Relaxed structures from a DFT study of these cases:
- Ag in place of one Pd atom in the top plane of the Pd(100) surface
- Ag in place of one Pd atom 1.9 Å below the Pd(100) surface
- Ag in place of one Pd atom 3.9 Å below the Pd(100) surface

They can include metastable forms, forms that only their symmetry keeps from distorting, and reference structures, such as a clean host or a free molecule. Many lattices were held, and may come from another functional. Learned potentials proposed many of the starting structures, and made any amorphous part.

A slab (48 Pd atoms), relaxed in rev-vdW-DF2 with the first 16 atoms held:
48
Lattice="7.8173 0 0 0 7.8173 0 0 0 23.3" pbc="T T F"
Pd 0 0 5.5
Pd 3.909 0 5.5
Pd 1.954 1.954 5.5
Pd 5.863 1.954 5.5
Pd 0 3.909 5.5
Pd 3.909 3.909 5.5
Pd 1.954 5.863 5.5
Pd 5.863 5.863 5.5
Pd 1.954 0 7.454
Pd 5.863 0 7.454
Pd 0 1.954 7.454
Pd 3.909 1.954 7.454
Pd 1.954 3.909 7.454
Pd 5.863 3.909 7.454
Pd 0 5.863 7.454
Pd 3.909 5.863 7.454
Pd 0 0 9.403
Pd 3.909 0 9.403
Pd 1.955 1.955 9.402
Pd 5.863 1.954 9.402
Pd 0 3.909 9.403
Pd 3.909 3.909 9.403
Pd 1.954 5.863 9.402
Pd 5.863 5.863 9.402
Pd 1.954 0 11.359
Pd 5.863 0 11.359
Pd 0 1.954 11.359
Pd 3.909 1.954 11.359
Pd 1.954 3.909 11.359
Pd 5.863 3.909 11.359
Pd 0 5.863 11.359
Pd 3.909 5.863 11.359
Pd 3.908 0 13.31
Pd 7.816 0 13.31
Pd 1.954 1.954 13.309
Pd 5.862 1.954 13.309
Pd 3.908 3.908 13.31
Pd 7.816 3.908 13.31
Pd 1.954 5.863 13.309
Pd 5.862 5.863 13.31
Pd 1.953 0 15.244
Pd 5.862 0 15.244
Pd -0.001 1.954 15.244
Pd 3.907 1.954 15.243
Pd 1.953 3.909 15.243
Pd 5.862 3.908 15.244
Pd 3.908 5.863 15.244
Pd 7.816 5.863 15.244

A slab (1 Ag and 47 Pd atoms), relaxed in rev-vdW-DF2 with the first 16 atoms held:
48
Lattice="7.8173 0 0 0 7.8173 0 0 0 23.3" pbc="T T F"
Pd 0 0 5.5
Pd 3.909 0 5.5
Pd 1.954 1.954 5.5
Pd 5.863 1.954 5.5
Pd 0 3.909 5.5
Pd 3.909 3.909 5.5
Pd 1.954 5.863 5.5
Pd 5.863 5.863 5.5
Pd 1.954 0 7.454
Pd 5.863 0 7.454
Pd 0 1.954 7.454
Pd 3.909 1.954 7.454
Pd 1.954 3.909 7.454
Pd 5.863 3.909 7.454
Pd 0 5.863 7.454
Pd 3.909 5.863 7.454
Pd 0.002 0 9.401
Pd 3.907 0 9.402
Pd 1.954 1.953 9.401
Pd 5.863 1.955 9.405
Pd 0 3.909 9.405
Pd 3.909 3.909 9.405
Pd 1.955 5.865 9.401
Pd 5.863 5.863 9.405
Pd 1.954 0 11.371
Pd 5.863 0 11.352
Pd 0.009 1.946 11.361
Pd 3.9 1.946 11.361
Pd 1.955 3.909 11.352
Pd 5.863 3.909 11.357
Pd 0.009 5.871 11.361
Pd 3.9 5.871 11.361
Pd 0.012 0 13.338
Pd 3.896 0 13.338
Pd 1.954 1.941 13.34
Pd 5.863 1.946 13.29
Pd 0.009 3.909 13.29
Pd 3.9 3.909 13.29
Pd 1.954 5.876 13.339
Pd 5.863 5.871 13.29
Pd 5.863 0 15.245
Pd 3.945 1.99 15.241
Pd 7.78 1.991 15.241
Pd 1.954 3.909 15.246
Pd 5.863 3.909 15.23
Pd 3.946 5.827 15.242
Pd 7.78 5.827 15.241
Ag 1.954 0 15.433

A slab (1 Ag and 47 Pd atoms), relaxed in rev-vdW-DF2 with the first 16 atoms held:
48
Lattice="7.8173 0 0 0 7.8173 0 0 0 23.3" pbc="T T F"
Pd 0 0 5.5
Pd 3.909 0 5.5
Pd 1.954 1.954 5.5
Pd 5.863 1.954 5.5
Pd 0 3.909 5.5
Pd 3.909 3.909 5.5
Pd 1.954 5.863 5.5
Pd 5.863 5.863 5.5
Pd 1.954 0 7.454
Pd 5.863 0 7.454
Pd 0 1.954 7.454
Pd 3.909 1.954 7.454
Pd 1.954 3.909 7.454
Pd 5.863 3.909 7.454
Pd 0 5.863 7.454
Pd 3.909 5.863 7.454
Pd 0 0 9.406
Pd 3.909 0 9.392
Pd 1.955 1.955 9.405
Pd 5.862 1.955 9.405
Pd 0 3.909 9.392
Pd 3.909 3.909 9.408
Pd 1.955 5.863 9.405
Pd 5.863 5.863 9.405
Pd 1.964 0 11.354
Pd 5.854 0 11.354
Pd 0 1.964 11.353
Pd 3.909 1.953 11.366
Pd 1.953 3.909 11.366
Pd 5.864 3.909 11.366
Pd 0 5.854 11.353
Pd 3.909 5.864 11.366
Ag 0 0 13.335
Pd 3.909 0 13.324
Pd 1.959 1.959 13.323
Pd 5.859 1.959 13.323
Pd 0 3.909 13.324
Pd 3.909 3.908 13.319
Pd 1.959 5.859 13.323
Pd 5.858 5.858 13.323
Pd 1.973 0 15.282
Pd 5.844 0 15.281
Pd 0 1.973 15.282
Pd 3.909 1.955 15.257
Pd 1.956 3.909 15.257
Pd 5.862 3.908 15.257
Pd 0 5.844 15.282
Pd 3.909 5.862 15.257

A slab (1 Ag and 47 Pd atoms), relaxed in rev-vdW-DF2 with the first 16 atoms held:
48
Lattice="7.8173 0 0 0 7.8173 0 0 0 23.3" pbc="T T F"
Pd 0 0 5.5
Pd 3.909 0 5.5
Pd 1.954 1.954 5.5
Pd 5.863 1.954 5.5
Pd 0 3.909 5.5
Pd 3.909 3.909 5.5
Pd 1.954 5.863 5.5
Pd 5.863 5.863 5.5
Pd 1.954 0 7.454
Pd 5.863 0 7.454
Pd 0 1.954 7.454
Pd 3.909 1.954 7.454
Pd 1.954 3.909 7.454
Pd 5.863 3.909 7.454
Pd 0 5.863 7.454
Pd 3.909 5.863 7.454
Pd 3.918 0 9.399
Pd 7.807 0 9.399
Pd 1.954 1.964 9.399
Pd 5.863 1.956 9.409
Pd -0.001 3.909 9.41
Pd 3.91 3.909 9.41
Pd 1.955 5.854 9.399
Pd 5.863 5.862 9.409
Ag 1.954 0 11.368
Pd 5.863 0 11.374
Pd 3.918 1.964 11.374
Pd 7.808 1.963 11.374
Pd 1.954 3.909 11.374
Pd 5.863 3.909 11.377
Pd 3.918 5.854 11.374
Pd 7.808 5.854 11.374
Pd 3.915 0 13.341
Pd 7.81 0 13.341
Pd 5.863 1.95 13.331
Pd 1.954 1.962 13.342
Pd 0.005 3.909 13.33
Pd 3.903 3.909 13.33
Pd 1.954 5.856 13.342
Pd 5.863 5.868 13.331
Pd 1.954 0 15.264
Pd 5.863 0 15.292
Pd 3.911 1.957 15.266
Pd 7.814 1.957 15.266
Pd 1.954 3.909 15.292
Pd 5.862 3.909 15.255
Pd 3.911 5.861 15.266
Pd 7.814 5.86 15.266
